Relaxed surfaces of Cu2ZnIn2S5 (Cm)

Miller indices refer to the conventional cell with roughly a = 20.5 Å, b = 3.9 Å, c = 5.5 Å, beta = 105.7°. A slab's termination, or an adsorbate's site, needn't be the most stable one. Unless it was free, the lattice is the bulk crystal's, which may come from another functional.

A (010) slab (10 Cu, 10 In, 25 S and 5 Zn atoms), relaxed in r2SCAN:
50
Lattice="5.4762 0 0 -0.0037 19.5117 0 0 0 22.1606" pbc="T T F"
S 1.343 1.972 6.979
S 1.296 5.862 7.018
S 1.462 9.573 6.982
S 1.495 13.607 6.968
S 1.469 17.768 7.08
In 0.362 15.712 7.54
Cu 0.431 3.877 7.633
In 0.33 11.561 7.618
Cu 0.387 0.108 7.688
Zn 0.286 7.739 7.683
In 2.687 1.929 8.995
In 2.711 5.789 9.012
Cu 2.501 9.731 9.045
Cu 2.548 13.677 9.046
S 3.833 11.708 9.069
S 3.889 15.592 9.084
Zn 2.679 17.781 9.067
S 4.253 3.897 9.153
S 4.046 7.95 9.161
S 4.196 19.46 9.176
Cu 0.014 0.062 11.08
S 1.279 1.971 11.08
Cu 0.029 3.888 11.08
S 1.238 5.891 11.08
Zn 5.397 7.837 11.08
S 1.373 9.709 11.08
In 5.313 11.631 11.08
S 1.383 13.639 11.08
In 5.407 15.703 11.08
S 1.403 17.669 11.08
S 4.253 3.897 13.008
S 4.046 7.95 13
S 4.196 19.46 12.985
In 2.711 5.789 13.148
Cu 2.501 9.731 13.116
S 3.833 11.708 13.091
Cu 2.548 13.677 13.115
S 3.889 15.592 13.076
Zn 2.679 17.781 13.094
In 2.687 1.929 13.165
Cu 0.387 0.108 14.472
Cu 0.431 3.877 14.527
Zn 0.286 7.739 14.477
In 0.33 11.561 14.543
In 0.362 15.712 14.621
S 1.296 5.862 15.142
S 1.469 17.768 15.081
S 1.343 1.972 15.182
S 1.462 9.573 15.178
S 1.495 13.607 15.193

A (010) slab with O added as an adsorbate (20 Cu, 20 In, 1 O, 50 S and 10 Zn atoms, net moment 2 μB), relaxed in r2SCAN with the first 60 atoms held:
101
Lattice="10.9524 0 0 -0.0037 19.5117 0 0 0 22.1606" pbc="T T F"
S 1.343 1.972 5.729
S 6.819 1.972 5.729
S 1.462 9.573 5.732
S 6.938 9.573 5.732
S 1.495 13.607 5.718
S 6.972 13.607 5.718
S 1.296 5.862 5.768
S 6.773 5.862 5.768
S 1.469 17.768 5.83
S 6.946 17.768 5.83
In 0.362 15.712 6.29
In 5.838 15.712 6.29
Cu 0.387 0.108 6.438
Cu 5.863 0.108 6.438
Cu 0.431 3.877 6.383
Cu 5.907 3.877 6.383
Zn 0.286 7.739 6.433
Zn 5.763 7.739 6.433
In 0.33 11.561 6.368
In 5.806 11.561 6.368
In 2.687 1.929 7.745
In 8.164 1.929 7.745
In 2.711 5.789 7.762
In 8.187 5.789 7.762
Cu 2.501 9.731 7.795
Cu 7.977 9.731 7.795
S 3.833 11.708 7.819
S 9.31 11.708 7.819
Cu 2.548 13.677 7.796
Cu 8.024 13.677 7.796
S 3.889 15.592 7.834
S 9.365 15.592 7.834
Zn 2.679 17.781 7.817
Zn 8.155 17.781 7.817
S 4.253 3.897 7.903
S 9.729 3.897 7.903
S 4.046 7.95 7.911
S 9.522 7.95 7.911
S 4.196 19.46 7.926
S 9.672 19.46 7.926
Cu 0.014 0.062 9.83
Cu 5.49 0.062 9.83
S 1.279 1.971 9.83
S 6.756 1.971 9.83
Cu 0.029 3.888 9.83
Cu 5.505 3.888 9.83
S 1.238 5.891 9.83
S 6.714 5.891 9.83
Zn 5.397 7.837 9.83
Zn 10.873 7.837 9.83
S 1.373 9.709 9.83
S 6.85 9.709 9.83
In 5.313 11.631 9.83
In 10.79 11.631 9.83
S 1.383 13.639 9.83
S 6.859 13.639 9.83
In 5.407 15.703 9.83
In 10.884 15.703 9.83
S 1.403 17.669 9.83
S 6.879 17.669 9.83
S 4.229 3.906 11.748
S 4.051 7.991 11.738
S 9.506 7.977 11.749
S 4.202 19.441 11.736
S 9.617 19.396 11.734
S 9.69 3.9 11.751
Cu 2.562 9.835 11.847
S 9.298 11.647 11.773
Cu 8.038 13.636 11.765
S 3.978 15.602 11.84
S 9.369 15.597 11.764
Zn 2.771 17.624 11.82
In 2.698 1.898 11.895
In 8.167 1.888 11.892
In 2.741 5.874 11.888
In 8.181 5.858 11.903
Cu 7.912 9.733 11.919
S 3.923 11.726 11.867
Zn 8.076 17.662 11.915
Cu 3.043 13.683 12.826
Cu 0.358 0.007 13.197
Zn 0.291 7.856 13.218
Zn 5.779 7.99 13.25
Cu 0.398 3.942 13.267
Cu 5.874 3.956 13.29
In 0.231 11.627 13.322
Cu 5.83 19.471 13.284
In 0.294 15.614 13.371
In 5.739 12.048 13.707
S 1.161 1.957 13.8
S 6.617 1.954 13.799
S 1.265 5.916 13.843
S 6.697 5.974 13.84
In 5.801 15.289 13.758
S 6.817 17.542 13.844
S 1.46 17.661 13.763
S 1.463 9.659 13.889
S 6.839 9.836 13.942
S 7.679 13.647 13.987
S 1.305 13.604 14.244
O 4.577 13.697 14.243

A (010) slab with O added as an adsorbate (20 Cu, 20 In, 1 O, 50 S and 10 Zn atoms, net moment 2 μB), relaxed in r2SCAN with the first 60 atoms held:
101
Lattice="10.9524 0 0 -0.0037 19.5117 0 0 0 22.1606" pbc="T T F"
S 1.343 1.972 5.729
S 6.819 1.972 5.729
S 1.462 9.573 5.732
S 6.938 9.573 5.732
S 1.495 13.607 5.718
S 6.972 13.607 5.718
S 1.296 5.862 5.768
S 6.773 5.862 5.768
S 1.469 17.768 5.83
S 6.946 17.768 5.83
In 0.362 15.712 6.29
In 5.838 15.712 6.29
Cu 0.387 0.108 6.438
Cu 5.863 0.108 6.438
Cu 0.431 3.877 6.383
Cu 5.907 3.877 6.383
Zn 0.286 7.739 6.433
Zn 5.763 7.739 6.433
In 0.33 11.561 6.368
In 5.806 11.561 6.368
In 2.687 1.929 7.745
In 8.164 1.929 7.745
In 2.711 5.789 7.762
In 8.187 5.789 7.762
Cu 2.501 9.731 7.795
Cu 7.977 9.731 7.795
S 3.833 11.708 7.819
S 9.31 11.708 7.819
Cu 2.548 13.677 7.796
Cu 8.024 13.677 7.796
S 3.889 15.592 7.834
S 9.365 15.592 7.834
Zn 2.679 17.781 7.817
Zn 8.155 17.781 7.817
S 4.253 3.897 7.903
S 9.729 3.897 7.903
S 4.046 7.95 7.911
S 9.522 7.95 7.911
S 4.196 19.46 7.926
S 9.672 19.46 7.926
Cu 0.014 0.062 9.83
Cu 5.49 0.062 9.83
S 1.279 1.971 9.83
S 6.756 1.971 9.83
Cu 0.029 3.888 9.83
Cu 5.505 3.888 9.83
S 1.238 5.891 9.83
S 6.714 5.891 9.83
Zn 5.397 7.837 9.83
Zn 10.873 7.837 9.83
S 1.373 9.709 9.83
S 6.85 9.709 9.83
In 5.313 11.631 9.83
In 10.79 11.631 9.83
S 1.383 13.639 9.83
S 6.859 13.639 9.83
In 5.407 15.703 9.83
In 10.884 15.703 9.83
S 1.403 17.669 9.83
S 6.879 17.669 9.83
S 4.226 3.907 11.749
S 9.681 3.901 11.749
S 4.042 7.995 11.733
S 9.494 7.988 11.749
Cu 8.061 13.631 11.733
S 4.194 19.436 11.733
S 9.598 19.38 11.737
S 9.3 11.646 11.77
S 3.896 11.745 11.829
S 3.952 15.576 11.807
S 9.368 15.59 11.759
Zn 2.767 17.615 11.827
In 2.696 1.898 11.894
In 8.164 1.884 11.894
In 2.739 5.878 11.889
In 8.176 5.866 11.906
Cu 2.554 9.833 11.862
Cu 7.888 9.752 11.935
Cu 2.602 13.674 11.877
Zn 8.048 17.641 11.93
Cu 0.346 0.008 13.189
Zn 0.278 7.855 13.217
Cu 0.39 3.945 13.262
Cu 5.87 3.965 13.291
Zn 5.764 8.007 13.258
In 0.25 11.63 13.298
Cu 5.813 19.472 13.292
In 0.302 15.617 13.352
S 1.148 1.959 13.791
S 6.607 1.955 13.795
S 1.257 5.917 13.84
S 6.688 5.989 13.839
In 5.605 12.107 13.787
In 5.684 15.254 13.833
S 6.739 17.507 13.825
S 1.451 17.67 13.767
S 1.45 9.653 13.9
S 6.759 9.897 13.921
S 1.496 13.61 13.935
S 7.616 13.654 13.922
O 4.55 13.707 14.506

A (010) slab with O added as an adsorbate (20 Cu, 20 In, 1 O, 50 S and 10 Zn atoms, net moment 2 μB), relaxed in r2SCAN with the first 60 atoms held:
101
Lattice="10.9524 0 0 -0.0037 19.5117 0 0 0 22.1606" pbc="T T F"
S 1.343 1.972 5.729
S 6.819 1.972 5.729
S 1.462 9.573 5.732
S 6.938 9.573 5.732
S 1.495 13.607 5.718
S 6.972 13.607 5.718
S 1.296 5.862 5.768
S 6.773 5.862 5.768
S 1.469 17.768 5.83
S 6.946 17.768 5.83
In 0.362 15.712 6.29
In 5.838 15.712 6.29
Cu 0.387 0.108 6.438
Cu 5.863 0.108 6.438
Cu 0.431 3.877 6.383
Cu 5.907 3.877 6.383
Zn 0.286 7.739 6.433
Zn 5.763 7.739 6.433
In 0.33 11.561 6.368
In 5.806 11.561 6.368
In 2.687 1.929 7.745
In 8.164 1.929 7.745
In 2.711 5.789 7.762
In 8.187 5.789 7.762
Cu 2.501 9.731 7.795
Cu 7.977 9.731 7.795
S 3.833 11.708 7.819
S 9.31 11.708 7.819
Cu 2.548 13.677 7.796
Cu 8.024 13.677 7.796
S 3.889 15.592 7.834
S 9.365 15.592 7.834
Zn 2.679 17.781 7.817
Zn 8.155 17.781 7.817
S 4.253 3.897 7.903
S 9.729 3.897 7.903
S 4.046 7.95 7.911
S 9.522 7.95 7.911
S 4.196 19.46 7.926
S 9.672 19.46 7.926
Cu 0.014 0.062 9.83
Cu 5.49 0.062 9.83
S 1.279 1.971 9.83
S 6.756 1.971 9.83
Cu 0.029 3.888 9.83
Cu 5.505 3.888 9.83
S 1.238 5.891 9.83
S 6.714 5.891 9.83
Zn 5.397 7.837 9.83
Zn 10.873 7.837 9.83
S 1.373 9.709 9.83
S 6.85 9.709 9.83
In 5.313 11.631 9.83
In 10.79 11.631 9.83
S 1.383 13.639 9.83
S 6.859 13.639 9.83
In 5.407 15.703 9.83
In 10.884 15.703 9.83
S 1.403 17.669 9.83
S 6.879 17.669 9.83
S 9.692 3.925 11.745
S 4.027 7.965 11.735
S 9.495 8.01 11.736
S 3.76 11.665 11.682
S 4.158 19.397 11.726
S 9.675 19.456 11.732
S 4.217 3.894 11.752
S 9.356 11.711 11.834
Cu 8.143 13.664 11.806
S 3.923 15.552 11.819
S 9.394 15.603 11.774
Zn 8.234 17.656 11.83
In 2.694 1.879 11.89
In 8.171 1.918 11.895
In 2.71 5.853 11.901
In 8.195 5.892 11.896
Cu 2.471 9.711 11.895
Cu 7.964 9.821 11.904
Zn 2.645 17.641 11.893
Cu 2.437 13.589 11.952
Cu 5.834 0.065 13.202
Zn 0.279 7.913 13.225
Zn 5.749 7.95 13.246
Cu 0.39 3.911 13.277
Cu 5.869 4.006 13.276
Cu 0.375 19.427 13.253
In 5.864 15.631 13.382
In 0.363 11.99 13.485
In 0.422 15.129 13.521
In 5.325 11.81 13.604
S 1.329 17.476 13.746
S 1.136 1.916 13.79
S 6.634 2.014 13.8
S 1.216 5.923 13.834
S 6.72 5.989 13.848
S 7.045 13.605 13.83
S 6.939 17.724 13.776
S 1.356 9.751 13.882
S 6.754 9.846 13.878
S 2.423 13.338 14.254
O 3.872 12.853 14.745

A (010) slab with O added as an adsorbate (20 Cu, 20 In, 1 O, 50 S and 10 Zn atoms, net moment 1.7 μB), relaxed in r2SCAN with the first 60 atoms held:
101
Lattice="10.9524 0 0 -0.0037 19.5117 0 0 0 22.1606" pbc="T T F"
S 1.343 1.972 5.729
S 6.819 1.972 5.729
S 1.462 9.573 5.732
S 6.938 9.573 5.732
S 1.495 13.607 5.718
S 6.972 13.607 5.718
S 1.296 5.862 5.768
S 6.773 5.862 5.768
S 1.469 17.768 5.83
S 6.946 17.768 5.83
In 0.362 15.712 6.29
In 5.838 15.712 6.29
Cu 0.387 0.108 6.438
Cu 5.863 0.108 6.438
Cu 0.431 3.877 6.383
Cu 5.907 3.877 6.383
Zn 0.286 7.739 6.433
Zn 5.763 7.739 6.433
In 0.33 11.561 6.368
In 5.806 11.561 6.368
In 2.687 1.929 7.745
In 8.164 1.929 7.745
In 2.711 5.789 7.762
In 8.187 5.789 7.762
Cu 2.501 9.731 7.795
Cu 7.977 9.731 7.795
S 3.833 11.708 7.819
S 9.31 11.708 7.819
Cu 2.548 13.677 7.796
Cu 8.024 13.677 7.796
S 3.889 15.592 7.834
S 9.365 15.592 7.834
Zn 2.679 17.781 7.817
Zn 8.155 17.781 7.817
S 4.253 3.897 7.903
S 9.729 3.897 7.903
S 4.046 7.95 7.911
S 9.522 7.95 7.911
S 4.196 19.46 7.926
S 9.672 19.46 7.926
Cu 0.014 0.062 9.83
Cu 5.49 0.062 9.83
S 1.279 1.971 9.83
S 6.756 1.971 9.83
Cu 0.029 3.888 9.83
Cu 5.505 3.888 9.83
S 1.238 5.891 9.83
S 6.714 5.891 9.83
Zn 5.397 7.837 9.83
Zn 10.873 7.837 9.83
S 1.373 9.709 9.83
S 6.85 9.709 9.83
In 5.313 11.631 9.83
In 10.79 11.631 9.83
S 1.383 13.639 9.83
S 6.859 13.639 9.83
In 5.407 15.703 9.83
In 10.884 15.703 9.83
S 1.403 17.669 9.83
S 6.879 17.669 9.83
S 9.687 3.864 11.748
S 9.511 7.946 11.746
S 9.702 19.477 11.668
S 4.257 0 11.794
S 4.235 3.906 11.762
S 4.055 7.969 11.753
S 3.843 11.728 11.84
S 9.293 11.706 11.84
Cu 2.604 13.726 11.845
S 9.341 15.498 11.755
S 3.979 15.592 11.85
Zn 8.247 17.712 11.771
In 2.701 1.91 11.893
In 8.121 1.861 11.933
In 2.728 5.827 11.89
In 8.181 5.794 11.9
Cu 7.975 9.728 11.867
Cu 2.523 9.764 11.862
Cu 7.923 13.616 11.92
Zn 3.169 17.744 12.851
Zn 0.288 7.832 13.217
Zn 5.779 7.769 13.246
Cu 0.315 0.097 13.258
Cu 5.886 3.732 13.309
Cu 0.385 3.976 13.263
In 0.32 11.647 13.283
In 5.812 11.715 13.328
In 0.254 15.735 13.335
Cu 5.696 19.185 13.637
In 5.746 16.054 13.704
S 1.201 2.012 13.823
S 6.688 1.755 13.895
S 6.718 5.805 13.854
S 1.282 5.931 13.87
S 1.455 9.654 13.916
S 6.901 9.65 13.905
S 1.485 13.689 13.899
S 7.554 17.691 13.915
S 6.892 13.788 13.973
S 1.208 17.755 14.085
O 4.574 17.664 14.191

A (010) slab with O added as an adsorbate (20 Cu, 20 In, 1 O, 50 S and 10 Zn atoms, net moment 2 μB), relaxed in r2SCAN with the first 60 atoms held:
101
Lattice="10.9524 0 0 -0.0037 19.5117 0 0 0 22.1606" pbc="T T F"
S 1.343 1.972 5.729
S 6.819 1.972 5.729
S 1.462 9.573 5.732
S 6.938 9.573 5.732
S 1.495 13.607 5.718
S 6.972 13.607 5.718
S 1.296 5.862 5.768
S 6.773 5.862 5.768
S 1.469 17.768 5.83
S 6.946 17.768 5.83
In 0.362 15.712 6.29
In 5.838 15.712 6.29
Cu 0.387 0.108 6.438
Cu 5.863 0.108 6.438
Cu 0.431 3.877 6.383
Cu 5.907 3.877 6.383
Zn 0.286 7.739 6.433
Zn 5.763 7.739 6.433
In 0.33 11.561 6.368
In 5.806 11.561 6.368
In 2.687 1.929 7.745
In 8.164 1.929 7.745
In 2.711 5.789 7.762
In 8.187 5.789 7.762
Cu 2.501 9.731 7.795
Cu 7.977 9.731 7.795
S 3.833 11.708 7.819
S 9.31 11.708 7.819
Cu 2.548 13.677 7.796
Cu 8.024 13.677 7.796
S 3.889 15.592 7.834
S 9.365 15.592 7.834
Zn 2.679 17.781 7.817
Zn 8.155 17.781 7.817
S 4.253 3.897 7.903
S 9.729 3.897 7.903
S 4.046 7.95 7.911
S 9.522 7.95 7.911
S 4.196 19.46 7.926
S 9.672 19.46 7.926
Cu 0.014 0.062 9.83
Cu 5.49 0.062 9.83
S 1.279 1.971 9.83
S 6.756 1.971 9.83
Cu 0.029 3.888 9.83
Cu 5.505 3.888 9.83
S 1.238 5.891 9.83
S 6.714 5.891 9.83
Zn 5.397 7.837 9.83
Zn 10.873 7.837 9.83
S 1.373 9.709 9.83
S 6.85 9.709 9.83
In 5.313 11.631 9.83
In 10.79 11.631 9.83
S 1.383 13.639 9.83
S 6.859 13.639 9.83
In 5.407 15.703 9.83
In 10.884 15.703 9.83
S 1.403 17.669 9.83
S 6.879 17.669 9.83
S 9.202 11.917 11.573
S 9.664 3.966 11.748
S 4.055 7.944 11.712
S 9.528 7.971 11.707
S 4.174 19.405 11.726
S 9.65 19.469 11.729
S 4.233 3.886 11.755
Cu 2.633 9.797 11.834
S 3.853 15.494 11.801
S 9.352 15.637 11.811
Zn 2.717 17.629 11.844
In 2.699 1.889 11.891
In 8.17 1.951 11.894
In 2.738 5.875 11.876
In 8.127 5.937 11.93
Cu 8.011 9.873 11.9
S 3.991 11.688 11.895
Cu 7.911 13.803 11.917
Zn 8.159 17.733 11.862
Cu 2.469 13.468 11.96
Cu 5.838 0.03 13.225
Zn 0.297 7.839 13.239
Cu 0.363 19.448 13.219
Cu 0.383 3.887 13.258
Cu 5.853 3.999 13.32
In 5.84 15.515 13.31
In 0.356 15.465 13.374
Zn 5.488 7.935 13.635
In 5.985 11.105 13.573
In 10.455 11.271 13.631
S 1.15 1.912 13.791
S 6.63 1.992 13.803
S 1.243 5.867 13.819
S 1.37 9.715 13.759
S 1.437 17.571 13.785
S 6.876 17.64 13.785
S 6.662 6.005 13.891
S 1.178 13.298 13.885
S 6.915 13.475 13.956
S 8.293 10.138 14.212
O 5.128 9.529 14.422

A (010) slab with S added as an adsorbate (20 Cu, 20 In, 51 S and 10 Zn atoms, net moment 2 μB), relaxed in r2SCAN with the first 60 atoms held:
101
Lattice="10.9524 0 0 -0.0037 19.5117 0 0 0 22.1606" pbc="T T F"
S 1.343 1.972 5.729
S 6.819 1.972 5.729
S 1.462 9.573 5.732
S 6.938 9.573 5.732
S 1.495 13.607 5.718
S 6.972 13.607 5.718
S 1.296 5.862 5.768
S 6.773 5.862 5.768
S 1.469 17.768 5.83
S 6.946 17.768 5.83
In 0.362 15.712 6.29
In 5.838 15.712 6.29
Cu 0.387 0.108 6.438
Cu 5.863 0.108 6.438
Cu 0.431 3.877 6.383
Cu 5.907 3.877 6.383
Zn 0.286 7.739 6.433
Zn 5.763 7.739 6.433
In 0.33 11.561 6.368
In 5.806 11.561 6.368
In 2.687 1.929 7.745
In 8.164 1.929 7.745
In 2.711 5.789 7.762
In 8.187 5.789 7.762
Cu 2.501 9.731 7.795
Cu 7.977 9.731 7.795
S 3.833 11.708 7.819
S 9.31 11.708 7.819
Cu 2.548 13.677 7.796
Cu 8.024 13.677 7.796
S 3.889 15.592 7.834
S 9.365 15.592 7.834
Zn 2.679 17.781 7.817
Zn 8.155 17.781 7.817
S 4.253 3.897 7.903
S 9.729 3.897 7.903
S 4.046 7.95 7.911
S 9.522 7.95 7.911
S 4.196 19.46 7.926
S 9.672 19.46 7.926
Cu 0.014 0.062 9.83
Cu 5.49 0.062 9.83
S 1.279 1.971 9.83
S 6.756 1.971 9.83
Cu 0.029 3.888 9.83
Cu 5.505 3.888 9.83
S 1.238 5.891 9.83
S 6.714 5.891 9.83
Zn 5.397 7.837 9.83
Zn 10.873 7.837 9.83
S 1.373 9.709 9.83
S 6.85 9.709 9.83
In 5.313 11.631 9.83
In 10.79 11.631 9.83
S 1.383 13.639 9.83
S 6.859 13.639 9.83
In 5.407 15.703 9.83
In 10.884 15.703 9.83
S 1.403 17.669 9.83
S 6.879 17.669 9.83
Cu 8.181 13.631 11.645
S 4.223 3.908 11.745
S 9.685 3.902 11.749
S 4.043 8 11.734
S 9.357 15.613 11.747
S 4.195 19.433 11.736
S 9.598 19.387 11.737
S 9.496 7.983 11.75
S 9.287 11.618 11.757
S 3.967 15.563 11.839
Zn 2.769 17.608 11.832
In 2.695 1.895 11.895
In 8.164 1.888 11.894
In 2.74 5.881 11.888
In 8.176 5.863 11.906
Cu 7.864 9.737 11.938
Cu 2.553 9.849 11.868
S 3.911 11.763 11.862
Cu 2.587 13.674 11.869
Zn 8.034 17.658 11.932
Cu 0.344 0.013 13.19
Zn 0.277 7.84 13.221
Cu 0.393 3.942 13.263
Cu 5.865 3.972 13.286
Zn 5.761 7.993 13.264
In 0.245 11.587 13.272
In 0.287 15.638 13.338
Cu 5.812 19.494 13.296
S 7.447 13.662 13.738
S 1.153 1.959 13.795
S 6.604 1.971 13.793
S 1.263 5.909 13.843
S 6.691 5.982 13.842
S 6.757 17.548 13.844
S 1.45 17.675 13.77
S 1.456 9.634 13.908
S 6.775 9.863 13.941
In 5.549 12.038 13.893
S 1.433 13.601 13.904
In 5.626 15.336 13.935
S 4.381 13.718 15.307

A (010) slab with S added as an adsorbate (20 Cu, 20 In, 51 S and 10 Zn atoms, net moment 0.4 μB), relaxed in r2SCAN with the first 60 atoms held:
101
Lattice="10.9524 0 0 -0.0037 19.5117 0 0 0 22.1606" pbc="T T F"
S 1.343 1.972 5.729
S 6.819 1.972 5.729
S 1.462 9.573 5.732
S 6.938 9.573 5.732
S 1.495 13.607 5.718
S 6.972 13.607 5.718
S 1.296 5.862 5.768
S 6.773 5.862 5.768
S 1.469 17.768 5.83
S 6.946 17.768 5.83
In 0.362 15.712 6.29
In 5.838 15.712 6.29
Cu 0.387 0.108 6.438
Cu 5.863 0.108 6.438
Cu 0.431 3.877 6.383
Cu 5.907 3.877 6.383
Zn 0.286 7.739 6.433
Zn 5.763 7.739 6.433
In 0.33 11.561 6.368
In 5.806 11.561 6.368
In 2.687 1.929 7.745
In 8.164 1.929 7.745
In 2.711 5.789 7.762
In 8.187 5.789 7.762
Cu 2.501 9.731 7.795
Cu 7.977 9.731 7.795
S 3.833 11.708 7.819
S 9.31 11.708 7.819
Cu 2.548 13.677 7.796
Cu 8.024 13.677 7.796
S 3.889 15.592 7.834
S 9.365 15.592 7.834
Zn 2.679 17.781 7.817
Zn 8.155 17.781 7.817
S 4.253 3.897 7.903
S 9.729 3.897 7.903
S 4.046 7.95 7.911
S 9.522 7.95 7.911
S 4.196 19.46 7.926
S 9.672 19.46 7.926
Cu 0.014 0.062 9.83
Cu 5.49 0.062 9.83
S 1.279 1.971 9.83
S 6.756 1.971 9.83
Cu 0.029 3.888 9.83
Cu 5.505 3.888 9.83
S 1.238 5.891 9.83
S 6.714 5.891 9.83
Zn 5.397 7.837 9.83
Zn 10.873 7.837 9.83
S 1.373 9.709 9.83
S 6.85 9.709 9.83
In 5.313 11.631 9.83
In 10.79 11.631 9.83
S 1.383 13.639 9.83
S 6.859 13.639 9.83
In 5.407 15.703 9.83
In 10.884 15.703 9.83
S 1.403 17.669 9.83
S 6.879 17.669 9.83
S 4.231 3.909 11.742
S 4.054 7.978 11.741
S 9.507 7.981 11.731
S 3.801 15.539 11.658
Zn 2.759 17.654 11.696
S 4.235 19.436 11.73
S 9.712 3.887 11.755
S 3.819 11.733 11.803
S 9.457 15.572 11.824
Zn 8.226 17.539 11.846
S 9.744 19.369 11.811
In 8.226 1.833 11.877
In 2.712 1.884 11.896
In 8.205 5.843 11.887
In 2.724 5.856 11.898
Cu 2.53 9.774 11.864
Cu 8.018 9.816 11.857
S 9.32 11.78 11.853
Cu 2.409 13.657 11.895
Cu 7.977 13.789 11.935
Zn 0.272 7.824 13.218
Zn 5.801 7.962 13.213
Cu 5.889 0.091 13.257
Cu 0.422 3.853 13.278
Cu 5.881 4.046 13.255
In 0.39 11.71 13.315
In 5.747 11.847 13.337
Cu 0.52 19.433 13.266
In 5.091 16.047 13.749
S 1.563 17.452 13.664
S 6.906 17.69 13.733
S 6.654 2.061 13.764
S 1.233 5.873 13.835
S 1.28 1.929 13.868
S 6.755 6.011 13.855
S 1.436 9.618 13.889
S 6.908 9.808 13.887
S 6.685 13.989 13.872
S 1.515 13.688 13.956
In 10.486 15.561 14.522
S 3.193 17.209 14.993

A (010) slab with S added as an adsorbate (20 Cu, 20 In, 51 S and 10 Zn atoms, net moment 2 μB), relaxed in r2SCAN with the first 60 atoms held:
101
Lattice="10.9524 0 0 -0.0037 19.5117 0 0 0 22.1606" pbc="T T F"
S 1.343 1.972 5.729
S 6.819 1.972 5.729
S 1.462 9.573 5.732
S 6.938 9.573 5.732
S 1.495 13.607 5.718
S 6.972 13.607 5.718
S 1.296 5.862 5.768
S 6.773 5.862 5.768
S 1.469 17.768 5.83
S 6.946 17.768 5.83
In 0.362 15.712 6.29
In 5.838 15.712 6.29
Cu 0.387 0.108 6.438
Cu 5.863 0.108 6.438
Cu 0.431 3.877 6.383
Cu 5.907 3.877 6.383
Zn 0.286 7.739 6.433
Zn 5.763 7.739 6.433
In 0.33 11.561 6.368
In 5.806 11.561 6.368
In 2.687 1.929 7.745
In 8.164 1.929 7.745
In 2.711 5.789 7.762
In 8.187 5.789 7.762
Cu 2.501 9.731 7.795
Cu 7.977 9.731 7.795
S 3.833 11.708 7.819
S 9.31 11.708 7.819
Cu 2.548 13.677 7.796
Cu 8.024 13.677 7.796
S 3.889 15.592 7.834
S 9.365 15.592 7.834
Zn 2.679 17.781 7.817
Zn 8.155 17.781 7.817
S 4.253 3.897 7.903
S 9.729 3.897 7.903
S 4.046 7.95 7.911
S 9.522 7.95 7.911
S 4.196 19.46 7.926
S 9.672 19.46 7.926
Cu 0.014 0.062 9.83
Cu 5.49 0.062 9.83
S 1.279 1.971 9.83
S 6.756 1.971 9.83
Cu 0.029 3.888 9.83
Cu 5.505 3.888 9.83
S 1.238 5.891 9.83
S 6.714 5.891 9.83
Zn 5.397 7.837 9.83
Zn 10.873 7.837 9.83
S 1.373 9.709 9.83
S 6.85 9.709 9.83
In 5.313 11.631 9.83
In 10.79 11.631 9.83
S 1.383 13.639 9.83
S 6.859 13.639 9.83
In 5.407 15.703 9.83
In 10.884 15.703 9.83
S 1.403 17.669 9.83
S 6.879 17.669 9.83
S 9.602 19.478 11.63
S 4.227 3.895 11.742
S 9.681 3.926 11.736
S 4.037 7.983 11.732
S 9.54 7.984 11.756
S 3.848 11.741 11.839
S 9.317 11.727 11.832
S 9.42 15.546 11.825
S 3.964 15.629 11.776
Zn 8.187 17.649 11.8
In 2.707 1.854 11.912
In 8.138 1.942 11.898
In 2.723 5.837 11.89
In 8.186 5.868 11.896
Cu 2.515 9.789 11.863
Cu 7.992 9.766 11.86
Cu 7.994 13.67 11.866
Cu 2.619 13.773 11.85
S 4.192 19.363 12
Cu 0.16 0.359 13.192
Cu 0.368 4.1 13.237
Zn 0.327 7.895 13.23
Zn 5.754 7.88 13.219
Cu 5.99 0.022 13.342
Cu 5.86 3.97 13.28
In 0.344 11.748 13.283
In 5.817 11.729 13.318
In 0.415 15.849 13.374
Zn 3.192 17.879 13.52
S 1.231 2.136 13.84
In 5.519 15.759 13.795
S 7.111 17.651 13.771
S 6.673 2.037 13.863
S 1.33 5.991 13.897
S 6.726 5.951 13.859
S 1.462 9.729 13.92
S 6.922 9.686 13.906
S 6.998 13.727 13.934
S 1.555 13.757 13.922
S 0.922 18.037 14.125
S 3.764 16.513 15.219
